Relaxed point defects in Hg5In2S8 (I-4m2)

Each is one defect in a periodic cell, named by the atoms that it adds and removes. Nearby atoms may have rearranged, and its site needn't be the most stable one. Unless it was free, the lattice is the bulk crystal's, which may come from another functional.

One S vacancy (Hg20In8S31, charge +2), relaxed in r2SCAN+rVV10:
59
Lattice="8.1584 8.1584 0 -8.1584 8.1584 0 0 8.1584 11.4062" pbc="T T T"
Hg -3.974 4.086 0.038
In 0.001 4.055 0.003
Hg -3.969 12.242 0.034
In 0.002 12.266 0.003
S -1.651 8.164 1.127
S 1.911 8.158 1.146
S 6.268 8.16 1.083
S 2.047 4.087 1.442
S 2.045 12.235 1.446
S -1.962 4.058 1.524
S -1.961 12.265 1.524
Hg -2.212 6.356 2.744
Hg 5.769 9.897 2.769
Hg -2.213 9.972 2.75
Hg -2.39 14.584 2.771
Hg 2.239 6.388 2.862
Hg 2.24 9.931 2.858
Hg -6.022 10.643 3.38
Hg 2.136 13.837 3.389
S -0.003 6.101 4.179
S -0.002 10.213 4.181
S -0.138 14.258 4.259
S -0.135 18.367 4.258
S -3.919 10.286 4.518
S 4.079 10.324 4.512
S -4.079 14.156 4.514
S 4.244 14.19 4.515
Hg -0.001 8.156 5.695
In -0.114 12.183 5.696
In 8.047 12.285 5.689
In -4.056 16.319 5.75
Hg 0.005 16.311 5.816
In 4.097 16.316 5.779
S -6.048 12.247 6.809
S 2.11 12.226 6.811
S -2.26 12.162 6.891
S 5.9 12.308 6.885
S -2.039 8.158 7.209
S 2.072 8.159 7.181
S 2.091 16.315 7.217
S -2.083 16.316 7.269
Hg 1.708 10.41 8.467
Hg -1.801 13.945 8.519
Hg 1.815 14.014 8.526
Hg -6.45 14.061 8.463
Hg 1.819 18.616 8.522
Hg -1.796 18.683 8.514
Hg -1.851 10.376 8.618
Hg 6.308 14.091 8.611
S -4.116 14.258 9.867
S 4.043 14.279 9.903
S -4.112 18.384 9.865
S 4.042 18.364 9.906
S 0.028 10.034 10.242
S -0.01 14.375 10.195
S -0.007 18.263 10.194
S 0.025 22.601 10.236
In -3.395 16.322 10.865
In 4.059 16.321 11.323

One S vacancy (Hg20In8S31, charge -2), loosely relaxed in r2SCAN+rVV10:
59
Lattice="8.1584 8.1584 0 -8.1584 8.1584 0 0 8.1584 11.4062" pbc="T T T"
Hg -4.087 4.113 0.01
Hg 4.065 4.074 0.006
In 0.027 4.024 0.061
In 0.022 12.289 0.054
In -4.294 8.201 0.259
S -1.873 8.165 1.147
S 1.922 8.156 1.179
S 6.249 8.162 1.208
S -2 4.078 1.5
S -2.004 12.242 1.495
S 2.022 3.883 1.557
S 2.016 12.419 1.556
Hg -5.968 9.493 2.53
Hg 2.146 14.908 2.609
Hg 2.238 6.276 2.816
Hg 2.248 10.031 2.821
Hg -2.255 6.388 2.851
Hg -2.249 9.944 2.86
Hg 5.991 10.004 2.909
Hg -2.192 14.477 2.896
S 0.009 6.094 4.189
S 0.014 10.224 4.195
S 0.053 14.258 4.19
S 0.105 18.362 4.155
S -4.178 10.269 4.393
S 4.003 14.189 4.414
S 4.083 10.314 4.507
S -4.086 14.155 4.506
In 0.02 4.055 5.637
In -4.089 8.158 5.659
Hg 0.011 8.156 5.709
In 0.002 12.248 5.663
In -4.074 16.313 5.721
Hg -0.013 16.326 5.709
S -5.982 12.236 6.87
S -2.15 12.243 6.889
S 2.171 12.246 6.869
S 6.025 12.233 6.863
S -2.086 8.159 7.17
S 2.078 8.16 7.193
S -2.067 16.315 7.206
S 2.087 16.316 7.196
Hg -1.819 10.409 8.547
Hg 6.348 14.057 8.533
Hg 1.901 10.432 8.574
Hg -6.25 14.049 8.578
Hg -1.894 14.064 8.635
Hg 1.829 14.062 8.559
Hg -1.882 18.576 8.616
Hg 1.831 18.574 8.55
S 4.094 14.305 9.923
S 4.087 18.348 9.934
S -4.095 14.381 9.994
S -4.083 18.3 9.96
S 0.022 10.046 10.213
S 0.021 22.585 10.21
S 0.024 14.348 10.26
S 0.026 18.283 10.253
In 4.103 16.324 11.391

One S vacancy (Hg20In8S31, charge -1, atomic moments summing to 0.6 μB), relaxed in r2SCAN+rVV10:
59
Lattice="8.1584 8.1584 0 -8.1584 8.1584 0 0 8.1584 11.4062" pbc="T T T"
Hg 4.066 4.094 0.023
In 0.017 12.291 0.049
Hg 4.075 12.25 0.027
In 0.022 4.02 0.058
In -4.259 8.19 0.235
S -1.898 8.167 1.16
S 1.945 8.158 1.189
S 6.268 8.163 1.198
S -2 4.077 1.505
S -2.003 12.242 1.499
S 2.02 3.884 1.555
S 2.014 12.416 1.551
Hg -5.935 9.511 2.493
Hg 2.184 14.898 2.566
Hg 2.237 6.281 2.833
Hg 2.243 10.03 2.839
Hg -2.272 6.376 2.864
Hg -2.265 9.96 2.876
Hg 5.982 9.995 2.905
Hg -2.199 14.486 2.888
S 0.116 18.351 4.142
S 0.004 6.083 4.195
S 0.008 10.237 4.203
S 0.073 14.275 4.168
S -4.2 10.265 4.397
S 3.981 14.197 4.414
S 4.089 10.316 4.509
S -4.076 14.149 4.505
In -8.117 12.196 5.639
In -4.1 8.159 5.674
Hg 0.004 8.156 5.706
In 0.024 12.272 5.661
In -4.077 16.31 5.716
Hg -0.012 16.327 5.709
S -5.959 12.232 6.87
S 2.193 12.249 6.872
S 6.037 12.218 6.869
S -2.135 12.259 6.891
S -2.089 8.16 7.169
S 2.075 8.158 7.186
S -2.069 16.314 7.202
S 2.076 16.315 7.205
Hg -1.816 10.415 8.546
Hg 6.347 14.054 8.533
Hg 1.873 10.434 8.558
Hg -6.283 14.043 8.559
Hg -1.893 14.073 8.641
Hg 1.819 14.059 8.562
Hg -1.885 18.566 8.621
Hg 1.823 18.576 8.552
S 4.094 14.304 9.919
S 4.089 18.347 9.928
S -4.12 14.375 10.007
S -4.108 18.296 9.982
S 0.022 10.039 10.213
S 0.019 22.591 10.211
S 0.017 14.348 10.264
S 0.019 18.283 10.252
In 4.119 16.324 11.391

One In vacancy (Hg20In7S32, charge -3), relaxed in r2SCAN+rVV10:
59
Lattice="8.1584 8.1584 0 -8.1584 8.1584 0 0 8.1584 11.4062" pbc="T T T"
Hg -3.991 12.242 0.146
Hg 3.992 12.244 0.141
S -6.198 8.128 1.214
S 6.23 8.11 1.198
S -1.928 8.2 1.197
S 1.96 8.198 1.215
S -1.756 12.237 1.226
S 1.774 12.24 1.246
S -1.985 4.076 1.495
S 1.993 4.081 1.497
Hg -2.235 10.272 2.701
Hg 2.225 10.274 2.726
Hg -2.231 14.197 2.711
Hg 2.221 14.213 2.721
Hg -2.257 6.377 2.834
Hg 5.9 9.933 2.833
Hg 2.246 6.377 2.86
Hg -5.912 9.952 2.862
S -0.001 6.091 4.246
S 0 10.215 4.217
S 0.001 14.262 4.222
S -0.001 18.387 4.247
S -4.051 10.327 4.475
S 4.069 10.31 4.477
S -4.057 14.14 4.475
S 4.066 14.156 4.474
In 4.081 8.145 5.673
In -4.077 8.161 5.668
In 0.012 12.237 5.669
In 0.005 20.397 5.717
Hg -0.008 8.2 5.785
Hg -0.013 16.282 5.791
S -2.124 12.239 6.909
S 2.154 12.234 6.9
S -5.978 12.234 6.96
S 5.997 12.243 6.97
S -2.115 8.114 7.177
S 2.109 8.106 7.171
S -2.117 16.365 7.182
S 2.111 16.362 7.168
Hg 1.87 10.335 8.539
Hg 1.861 14.134 8.534
Hg -1.88 10.342 8.556
Hg -1.882 14.137 8.556
Hg -6.531 13.917 8.717
Hg 6.497 13.939 8.741
Hg -1.649 18.722 8.741
Hg 1.636 18.705 8.717
S -4.087 14.285 9.926
S 4.075 14.283 9.921
S -4.077 18.356 9.922
S 4.075 18.353 9.929
S 0.003 10.088 10.2
S 0.003 14.383 10.201
S -0.001 17.88 10.241
S 0.002 22.903 10.248
In 0.004 12.235 11.393
In -4.069 16.323 11.351
In 4.089 16.316 11.353

One In vacancy (Hg20In7S32, charge -2, atomic moments summing to 0.7 μB), relaxed in r2SCAN+rVV10:
59
Lattice="8.1584 8.1584 0 -8.1584 8.1584 0 0 8.1584 11.4062" pbc="T T T"
In 0.002 4.073 0.006
Hg -3.993 12.24 0.158
Hg 3.993 12.242 0.16
S -6.194 8.131 1.225
S 6.233 8.12 1.207
S -1.923 8.195 1.205
S 1.961 8.193 1.226
S -1.749 12.238 1.212
S 1.756 12.238 1.223
S -1.989 4.076 1.498
S 1.993 4.08 1.498
Hg -2.231 10.27 2.698
Hg 2.222 10.277 2.723
Hg -2.23 14.204 2.703
Hg 2.217 14.205 2.717
Hg -2.26 6.381 2.848
Hg 2.254 6.375 2.873
Hg 5.893 9.933 2.852
Hg -5.906 9.951 2.874
S 0.002 6.081 4.248
S -0.001 10.226 4.21
S -0.001 14.252 4.212
S 0 18.398 4.249
S -4.043 10.336 4.481
S 4.056 10.315 4.485
S -4.047 14.132 4.48
S 4.057 14.152 4.477
In 4.076 8.143 5.662
In -4.083 8.163 5.656
Hg -0.01 8.198 5.747
In 0.012 12.239 5.674
Hg -0.014 16.283 5.749
In 0.011 20.398 5.736
S -2.13 12.24 6.907
S 2.165 12.236 6.892
S -5.984 12.238 6.994
S 6.014 12.242 7.001
S -2.109 8.126 7.168
S 2.097 8.114 7.167
S -2.11 16.351 7.172
S 2.098 16.356 7.162
Hg 1.884 10.35 8.532
Hg 1.879 14.123 8.53
Hg -1.891 10.355 8.555
Hg -1.894 14.123 8.559
Hg -6.494 13.995 8.693
Hg 6.457 14.019 8.711
Hg -1.689 18.635 8.709
Hg 1.674 18.631 8.692
S -4.089 14.285 9.935
S 4.077 14.286 9.931
S -4.076 18.354 9.929
S 4.075 18.353 9.936
S 0.007 10.075 10.182
S 0.007 14.389 10.184
S 0 17.894 10.259
S -0.001 22.891 10.267
In -4.067 16.322 11.365
In 4.09 16.319 11.368

One interstitial S atom (Hg20In8S33, charge -2), loosely relaxed in r2SCAN+rVV10:
61
Lattice="8.1584 8.1584 0 -8.1584 8.1584 0 0 8.1584 11.4062" pbc="T T T"
In -4.023 8.159 0.018
In 0.045 4.219 0.065
In 0.045 12.1 0.063
S 6.544 8.161 0.461
S -6.175 8.161 1.219
S 2.129 8.163 1.167
S -1.907 8.16 1.287
S -2.047 4.189 1.45
S -2.047 12.129 1.448
S 2.017 4.147 1.565
S 2.016 12.177 1.563
Hg 6.144 10.073 2.321
Hg -2.012 14.408 2.309
Hg 2.633 6.508 2.925
Hg 2.631 9.825 2.926
Hg -5.903 10.007 2.906
Hg 2.248 14.479 2.911
Hg -2.213 6.408 3.073
Hg -2.21 9.915 3.071
S 5.497 8.158 3.65
S 0.058 6.157 4.198
S 0.061 10.156 4.201
S 0.058 14.132 4.201
S 0.063 18.496 4.201
S -4.094 10.313 4.617
S 4.061 14.165 4.616
S 3.618 10.506 4.977
S -4.546 13.969 4.972
Hg -0.307 16.314 5.498
In 0.139 12.151 5.666
In -8.023 12.321 5.663
Hg 0.014 8.154 5.801
In 3.951 8.157 5.776
In 3.994 16.318 5.847
S -2.036 12.239 6.881
S 6.12 12.234 6.88
S -5.925 12.117 6.968
S 2.235 12.358 6.973
S 1.868 16.317 7.1
S -2.109 8.158 7.266
S -2.138 16.314 7.274
S 1.96 8.159 7.413
Hg -1.78 14.066 8.546
Hg -1.784 18.56 8.543
Hg -1.857 10.436 8.619
Hg 1.878 10.484 8.561
Hg -6.279 13.989 8.557
Hg 6.301 14.033 8.62
Hg 1.633 14.141 8.553
Hg 1.629 18.494 8.55
S 4.009 14.262 9.827
S 4.007 18.379 9.824
S -4.029 14.32 9.935
S -4.029 18.316 9.938
S 0.059 10.257 10.23
S 0.06 22.379 10.227
S -0.058 14.552 10.323
S -0.06 18.084 10.323
In 4.24 16.323 11.22
Hg 3.956 12.242 11.38
Hg 3.957 20.398 11.38

One interstitial Hg atom (Hg21In8S32, charge +2), relaxed in r2SCAN+rVV10:
61
Lattice="8.1584 8.1584 0 -8.1584 8.1584 0 0 8.1584 11.4062" pbc="T T T"
In 0.008 4.16 0.096
Hg -4.095 12.231 0.073
In 0.01 12.153 0.103
Hg 4.06 12.238 0.07
Hg 0.015 16.307 0.09
S -1.812 8.159 1.168
S 1.841 8.159 1.191
S -5.986 8.167 1.449
S 6.011 8.165 1.447
S -2.012 4.11 1.517
S 2.01 4.103 1.541
S -2.011 12.21 1.522
S 2.012 12.216 1.545
Hg -2.262 6.415 2.877
Hg 2.251 6.417 2.911
Hg -2.259 9.904 2.876
Hg 2.25 9.9 2.912
Hg 5.919 10.22 3.042
Hg -2.238 14.274 3.036
Hg -5.927 10.207 3.077
Hg 2.231 14.29 3.063
S -0.002 6.078 4.217
S -0.001 10.231 4.222
S -0.002 14.274 4.304
S -0.003 18.356 4.309
S -3.979 10.331 4.599
S 4 10.335 4.602
S -4.156 14.137 4.598
S 4.173 14.137 4.594
Hg -0.017 8.153 5.678
In 0.019 12.204 5.727
In -8.142 12.269 5.729
In -4.051 16.314 5.769
In 4.067 16.312 5.767
Hg -0.01 16.311 5.872
S -5.946 12.174 6.863
S 5.989 12.169 6.876
S -2.168 12.303 6.873
S 2.214 12.297 6.862
S -2.048 8.156 7.211
S 2.049 8.157 7.19
S -2.094 16.314 7.285
S 2.097 16.315 7.267
Hg -2.051 10.407 8.476
Hg 2.031 10.398 8.461
Hg -6.12 14.073 8.461
Hg 6.104 14.063 8.48
Hg -1.772 14.025 8.605
Hg 1.769 14.028 8.575
Hg -1.772 18.601 8.604
Hg 1.766 18.601 8.576
S 0.006 10.283 10.046
S -4.047 14.289 9.961
S 4.045 14.289 9.97
S -4.049 18.343 9.959
S 4.046 18.342 9.965
S 0.007 22.341 10.043
S 0.012 14.456 10.273
S 0.01 18.176 10.276
In -3.971 16.317 11.374
In 3.987 16.317 11.384

One interstitial In atom (Hg20In9S32, charge +3), relaxed in r2SCAN+rVV10:
61
Lattice="8.1584 8.1584 0 -8.1584 8.1584 0 0 8.1584 11.4062" pbc="T T T"
In 0.002 4.129 0.114
Hg -4.095 12.222 0.075
In -0.006 12.178 0.112
Hg 4.051 12.247 0.064
In -0.004 16.316 0.059
S 1.857 8.148 1.187
S -1.858 8.179 1.155
S -6.094 8.147 1.44
S 6.086 8.197 1.448
S -2.026 4.121 1.514
S 2.007 4.092 1.539
S -2.021 12.225 1.527
S 2.004 12.213 1.536
Hg -2.268 6.442 2.868
Hg 2.249 6.411 2.915
Hg -2.276 9.913 2.88
Hg 2.24 9.89 2.903
Hg -5.966 10.246 3.106
Hg 5.926 10.343 3.125
Hg 2.2 14.198 3.125
Hg -2.226 14.253 3.056
S -0.012 6.06 4.203
S -0.015 10.246 4.208
S -0.016 14.288 4.341
S -0.013 18.339 4.354
S -4.002 10.335 4.594
S 3.967 10.328 4.613
S -4.155 14.138 4.596
S 4.178 14.144 4.589
Hg 0.002 8.151 5.623
In 0.001 12.197 5.74
In -8.146 12.277 5.747
In -4.045 16.307 5.774
In 4.05 16.318 5.76
Hg -0.003 16.305 5.944
S -5.958 12.176 6.889
S 5.983 12.152 6.888
S -2.183 12.32 6.888
S 2.19 12.301 6.885
S -2.033 8.153 7.174
S 2.032 8.151 7.175
S -2.109 16.312 7.312
S 2.113 16.314 7.3
Hg -2.158 10.38 8.409
Hg 2.047 10.373 8.436
Hg 5.996 14.084 8.419
Hg -6.099 14.093 8.451
Hg -1.775 14.025 8.632
Hg 1.753 14.024 8.604
Hg -1.782 18.593 8.628
Hg 1.75 18.603 8.597
S -4.066 14.297 9.973
S 4.037 14.291 9.997
S -4.075 18.342 9.967
S 4.036 18.342 9.987
S -0.027 10.216 10.057
S -0.029 22.415 10.061
S 0 14.429 10.306
S -0.001 18.198 10.301
In -4.026 16.322 11.383
In 4.01 16.32 11.401

One interstitial In atom (Hg20In9S32, charge +1), relaxed in r2SCAN+rVV10:
61
Lattice="8.1584 8.1584 0 -8.1584 8.1584 0 0 8.1584 11.4062" pbc="T T T"
In -0.004 4.042 0.025
Hg -4.165 12.163 0.021
In -0.005 12.279 0.025
Hg 3.986 12.327 0.004
S 1.76 8.156 1.035
S 6 8.16 0.979
S -6.196 8.158 1.18
S -1.861 8.163 1.189
S 1.973 4.046 1.53
S -2.034 4.203 1.472
S -2.028 12.136 1.482
S 1.975 12.273 1.526
Hg 5.451 10.189 2.436
Hg -2.682 14.304 2.484
Hg 2.122 6.403 2.753
Hg 2.114 9.919 2.75
Hg -2.297 6.456 2.948
Hg -5.826 9.932 2.886
Hg -2.291 9.881 2.943
Hg 2.315 14.543 2.895
S -0.025 6.097 4.206
S -0.02 10.212 4.212
In -1.573 16.354 4.161
S 0.166 14.289 4.379
S 0.197 18.334 4.4
S 3.907 10.367 4.454
S -4.26 14.096 4.464
S -4.057 10.315 4.61
S 4.097 14.16 4.61
Hg 0.02 8.151 5.714
In 3.976 8.151 5.672
In 0.086 12.189 5.719
In -8.088 12.284 5.722
In -3.969 8.158 5.837
Hg 0.577 16.282 6.091
S -2.116 12.236 6.845
S 2.26 12.161 6.895
S 6.033 12.236 6.852
S -5.909 12.315 6.896
S -2.02 16.316 7.086
S 2.072 8.163 7.216
S -1.963 8.156 7.276
S 2.417 16.318 7.604
Hg -1.83 14.085 8.5
Hg -1.836 18.538 8.504
Hg 1.819 10.386 8.618
Hg -1.819 10.464 8.57
Hg 1.782 13.838 8.624
Hg 6.342 14.007 8.574
Hg -6.343 14.095 8.61
Hg 1.776 18.794 8.623
S 4.072 14.189 9.889
S -4.05 14.341 9.882
S -4.051 18.302 9.896
S 4.07 18.444 9.89
S -0.019 14.369 10.219
S -0.022 18.268 10.222
S -0.023 10.04 10.251
S -0.02 22.599 10.252
In 3.875 16.315 11.141
In -4.025 16.317 11.386

One interstitial In atom (Hg20In9S32, charge +2, atomic moments summing to 0.7 μB), loosely relaxed in r2SCAN+rVV10:
61
Lattice="8.1584 8.1584 0 -8.1584 8.1584 0 0 8.1584 11.4062" pbc="T T T"
Hg -4.146 4.204 0.016
Hg -4.039 12.234 0.106
In -0.053 12.206 0.161
S 6.135 7.722 0.903
S -6.254 8.118 1.105
S -1.909 8.111 1.215
S 1.853 8.147 1.151
Hg 6.374 10.031 1.313
S 1.995 4.061 1.504
S -1.94 4.224 1.479
S 2.033 12.146 1.553
S -2.043 12.329 1.662
Hg 2.169 6.303 2.823
Hg -5.706 9.828 2.768
Hg 2.279 14.44 2.78
Hg 2.457 9.801 2.861
Hg -2.19 10.009 2.867
Hg -2.336 6.57 3.094
Hg -2.389 14.586 3.122
S -0.036 6.1 4.239
S 0.08 10.153 4.153
S 0.012 14.184 4.182
In -2.068 17.284 4.309
S 0.167 18.357 4.304
S -4.076 10.335 4.523
S -4.304 14.1 4.642
S 3.98 14.186 4.611
S 3.899 10.223 4.792
In 0.008 12.128 5.648
Hg -0.091 8.185 5.729
In -8.094 12.269 5.731
Hg 0.502 16.015 5.756
In 4.106 16.369 5.817
In -4.445 16.154 6.038
S -2.178 12.229 6.808
S 2.165 12.198 6.849
S -5.912 12.206 6.913
S 6.032 12.231 6.862
S -2.071 16.346 6.927
S -2.075 8.138 7.297
S 2.198 16.402 7.418
S 1.787 8.096 7.476
Hg -1.893 10.431 8.547
Hg -1.751 14.01 8.454
Hg 1.764 13.972 8.488
Hg -1.831 18.488 8.48
Hg 1.925 10.441 8.637
Hg 6.357 13.965 8.623
Hg -6.379 13.867 8.691
Hg 1.733 18.722 8.712
S 4.021 14.148 9.82
S -4.012 14.314 9.825
S -4.024 18.338 9.949
S 4.065 18.358 9.974
S -0.009 14.658 10.102
S -0.036 10.347 10.24
S -0.096 18.235 10.289
S -0.004 22.498 10.304
In 3.904 16.192 11.185
In -4.044 16.282 11.347
In 0.084 12.557 11.371

S in place of one Hg atom (Hg19In8S33, charge +2), loosely relaxed in r2SCAN+rVV10:
60
Lattice="8.1584 8.1584 0 -8.1584 8.1584 0 0 8.1584 11.4062" pbc="T T T"
In 4.11 8.059 0.043
Hg 4.115 12.217 0.052
S -6.205 8.042 1.081
S -1.854 8.189 1.053
S 6.273 8.247 1.208
S 1.886 3.918 1.42
S -2.111 12.152 1.419
S 1.972 12.171 1.457
S -2.012 4.064 1.553
S 2.129 8.056 1.824
Hg -2.444 6.4 2.617
Hg -1.84 14.35 2.592
Hg -5.941 9.883 2.721
Hg -2.451 9.87 2.766
Hg 2.269 14.442 2.82
Hg 5.817 9.946 2.934
S 2.407 6.361 3.034
Hg 2.161 10.408 3.299
S 0.522 6.281 4.036
S 0.026 18.42 4.146
S -0.172 10.28 4.205
S 0.032 14.284 4.274
S -4.174 14.571 4.363
S -4.157 10.292 4.469
S 4.152 14.111 4.458
S 4.187 10.537 4.678
In -7.878 12.237 5.607
In -0.091 12.262 5.746
In 4.057 16.285 5.669
Hg -0.013 16.452 5.725
Hg 0.066 8.372 5.821
In 4.044 8.431 5.942
S 6.235 12.367 6.748
S -5.795 12.225 6.897
S 2.111 12.212 6.876
S -2.284 12.261 6.864
S -2.082 8.109 7.123
S -2.047 16.293 7.226
S 2.076 16.275 7.165
S 2.039 8.117 7.312
Hg -1.797 18.655 8.425
Hg -2.008 10.368 8.505
Hg 1.778 14.051 8.549
Hg 1.822 18.53 8.515
Hg 1.729 10.445 8.617
Hg -6.373 13.898 8.637
Hg -1.828 13.97 8.612
Hg 6.324 14.075 8.595
S -4.057 18.343 9.776
S -4.081 14.237 9.898
S 4.054 14.285 9.921
S 3.977 18.247 10.031
S -0.155 9.993 10.145
S -0.022 18.169 10.152
S -0.012 14.347 10.251
S -0.008 22.5 10.271
In -4.059 16.328 11.239
In -0.078 12.129 11.381
Hg 3.88 12.178 11.376
In -0.058 20.291 11.403

S in place of one Hg atom (Hg19In8S33, charge +1, atomic moments summing to 0.7 μB), loosely relaxed in r2SCAN+rVV10:
60
Lattice="8.1584 8.1584 0 -8.1584 8.1584 0 0 8.1584 11.4062" pbc="T T T"
In -0.048 3.99 0.012
Hg 4.072 12.217 0.015
Hg 3.867 4.047 0.088
S -6.279 8.114 1.143
S -1.936 8.126 1.137
S 6.431 8.276 1.094
S -2.066 12.144 1.428
S -2.053 4.048 1.485
S 1.867 4.02 1.539
S 1.965 12.261 1.457
S 2.441 8.238 1.667
Hg -1.724 14.394 2.5
Hg -2.244 6.303 2.844
Hg -2.389 9.864 2.833
Hg 5.869 9.932 2.847
Hg -5.979 9.96 2.819
S 2.691 6.596 2.862
Hg 2.328 14.557 2.853
Hg 2.123 10.458 3.252
S 0.016 6.01 4.104
S -3.893 14.709 4.159
S -0.038 18.338 4.219
S -0.137 10.179 4.272
S 0.067 14.238 4.275
S -4.142 10.288 4.512
S 4.085 14.12 4.527
S 4.207 10.533 4.578
In 8.118 12.223 5.647
Hg -0.028 7.959 5.653
In -0.079 12.208 5.732
In 4.057 16.289 5.736
Hg -0.051 16.353 5.775
In 4.074 8.45 5.874
S -6.003 12.234 6.817
S -2.275 12.274 6.848
S 2.127 12.224 6.86
S 5.989 12.202 6.92
S -2.078 8.121 7.179
S 2.022 8.154 7.171
S 2.054 16.282 7.206
S -2.09 16.276 7.265
Hg -1.924 10.405 8.486
Hg -6.347 14.001 8.538
Hg 1.75 18.583 8.474
Hg 1.77 10.421 8.554
Hg -1.848 13.961 8.632
Hg 1.781 14.041 8.555
Hg 6.297 14.035 8.577
Hg -1.842 18.56 8.626
S -4.12 14.271 9.897
S 4.052 14.262 9.946
S -4.121 18.331 9.905
S 4.009 18.317 9.896
S -0.087 10.03 10.141
S 0.037 18.135 10.226
S -0.006 22.501 10.217
S -0.012 14.348 10.253
In -4.112 16.3 11.345
In 4.295 16.304 11.284
In -0.036 20.314 11.38

S in place of one In atom (Hg20In7S33, charge +3), loosely relaxed in r2SCAN+rVV10:
60
Lattice="8.1584 8.1584 0 -8.1584 8.1584 0 0 8.1584 11.4062" pbc="T T T"
In -4.052 8.152 0.036
In 4.112 8.178 0.038
In -0.011 4.085 0.1
S -1.611 12.233 1.086
S 1.601 12.235 1.116
S -1.841 8.129 1.157
S 1.905 8.149 1.161
S -6.259 8.161 1.157
S 6.324 8.184 1.156
S -2.103 4.082 1.504
S 2.062 4.082 1.529
Hg -2.266 6.316 2.879
Hg 2.244 6.331 2.895
Hg -5.918 9.986 2.884
Hg 5.902 10.007 2.874
Hg -2.284 9.697 2.967
Hg 2.272 9.7 3.006
Hg -2.29 14.787 2.971
Hg 2.267 14.776 3.01
S -0.002 6.111 4.199
S 0.003 10.246 4.165
S -0.002 14.225 4.165
S 0.002 18.354 4.197
S -4.049 10.329 4.531
S -4.047 14.164 4.547
S 4.065 10.319 4.551
S 4.063 14.167 4.561
In 0.024 4.074 5.632
Hg -0.009 8.186 5.693
In 0.022 12.235 5.678
Hg -0.014 16.281 5.701
In -4.067 16.321 5.831
In 4.084 16.338 5.823
S -5.965 12.212 6.806
S 6.01 12.197 6.799
S -2.159 12.236 6.879
S 2.201 12.238 6.886
S 2.028 8.19 7.241
S 2.03 16.291 7.242
S -2.025 8.195 7.253
S -2.022 16.296 7.263
Hg -6.112 14.074 8.434
Hg 6.062 14.062 8.41
Hg -1.971 18.567 8.51
Hg 1.974 18.553 8.484
Hg -1.761 10.505 8.612
Hg 1.762 10.487 8.593
Hg -1.764 13.984 8.597
Hg 1.755 13.994 8.587
S -4.057 14.327 9.931
S 4.066 14.336 9.947
S -4.078 18.297 9.931
S 4.095 18.306 9.92
S -0.001 22.114 10.209
S 0.007 10.066 10.296
S 0.001 14.417 10.29
S 0.017 18.604 10.271
Hg -4.089 12.233 11.328
Hg 3.973 12.23 11.302
S -0.003 20.404 11.318

S in place of one In atom (Hg20In7S33, charge +1), loosely relaxed in r2SCAN+rVV10:
60
Lattice="8.1584 8.1584 0 -8.1584 8.1584 0 0 8.1584 11.4062" pbc="T T T"
In -4.085 8.12 0.013
In 4.074 8.187 0.002
In 0.095 4.088 0.094
Hg 3.937 12.205 0.239
S -1.859 8.143 1.122
S 6.298 8.179 1.116
S -1.613 12.264 1.051
S -6.221 8.096 1.233
S 1.936 8.193 1.224
S -1.954 4.085 1.51
S 2.146 4.083 1.506
S 2.029 12.216 1.751
Hg -5.866 9.943 2.848
Hg -2.203 6.308 2.863
Hg 2.305 6.376 2.872
Hg -2.213 9.747 2.928
Hg 2.368 10.024 2.924
Hg 5.957 10.015 2.854
Hg 2.369 14.403 2.921
Hg -2.211 14.747 2.936
S 0.062 6.116 4.205
S 0.01 10.218 4.213
S 0.01 14.247 4.215
S 0.061 18.352 4.203
S -4.01 10.452 4.464
S -3.999 14.048 4.486
S 4.182 10.166 4.615
S 4.183 14.325 4.622
In 0.037 4.076 5.634
Hg 0.003 8.165 5.724
In -0.067 12.231 5.678
Hg 0.013 16.3 5.722
In -4.058 8.341 5.778
In -4.05 16.166 5.795
S 5.924 12.194 6.626
S 2.14 12.24 6.848
S -6 12.237 6.88
S -2.208 12.225 6.932
S 2.068 8.133 7.239
S 2.074 16.348 7.24
S -2.04 8.266 7.253
S -2.029 16.215 7.261
Hg 5.853 14.064 8.217
Hg -2.169 18.558 8.324
Hg 1.773 10.453 8.545
Hg 1.737 14.015 8.54
Hg -6.249 14.076 8.58
Hg 1.89 18.562 8.579
Hg -1.819 10.512 8.7
Hg -1.858 13.966 8.687
S 3.988 14.322 9.933
S -4.144 18.299 9.936
S -4.117 14.229 10.003
S 4.056 18.385 9.98
S -0.299 22.192 9.974
S -0.232 18.596 10.069
S 0.032 10.071 10.287
S 0.004 14.414 10.274
S -0.116 20.447 11.069
Hg -3.981 20.389 11.398

S in place of one In atom (Hg20In7S33, charge +2, atomic moments summing to 0.7 μB), loosely relaxed in r2SCAN+rVV10:
60
Lattice="8.1584 8.1584 0 -8.1584 8.1584 0 0 8.1584 11.4062" pbc="T T T"
In -4.064 8.14 0.024
In 4.097 8.195 0.011
In 0.077 4.088 0.081
Hg 4.019 12.255 0.185
S -1.841 8.151 1.132
S 6.31 8.185 1.135
S -1.655 12.261 1.096
S -6.232 8.13 1.191
S 1.912 8.143 1.165
S -1.961 4.092 1.523
S 2.123 4.063 1.514
S 2.035 12.164 1.646
Hg 2.257 14.419 2.845
Hg -2.215 6.33 2.875
Hg 2.284 6.335 2.859
Hg -2.257 9.729 2.941
Hg 2.281 9.847 2.934
Hg -5.875 9.924 2.873
Hg 5.946 10.015 2.868
Hg -2.247 14.77 2.957
S 0.044 6.121 4.203
S -0.005 10.225 4.202
S -0.009 14.244 4.207
S 0.045 18.355 4.201
S -4.028 10.423 4.492
S -4.028 14.104 4.511
S 4.101 14.273 4.543
S 4.107 10.245 4.554
In 0.04 4.08 5.629
Hg 0.014 8.167 5.726
In -0.037 12.233 5.682
Hg 0.018 16.302 5.718
In -4.089 8.274 5.758
In -4.068 16.244 5.795
S 5.969 12.189 6.695
S 2.175 12.245 6.845
S -5.99 12.236 6.866
S -2.193 12.23 6.909
S -2.052 8.246 7.222
S -2.031 16.249 7.244
S 2.063 16.337 7.249
S 2.06 8.152 7.254
Hg 5.89 14.082 8.257
Hg -2.097 18.552 8.395
Hg 1.775 10.479 8.549
Hg 1.739 14.002 8.54
Hg -1.825 13.97 8.648
Hg -6.196 14.069 8.551
Hg 1.947 18.566 8.558
Hg -1.816 10.504 8.668
S 4.014 14.333 9.936
S -4.115 18.305 9.936
S -4.082 14.261 9.989
S 4.081 18.384 9.983
S -0.208 22.158 10.086
S -0.13 18.624 10.184
S 0.03 10.075 10.271
S 0.009 14.417 10.266
S -0.125 20.443 11.189
Hg -4.046 20.399 11.369
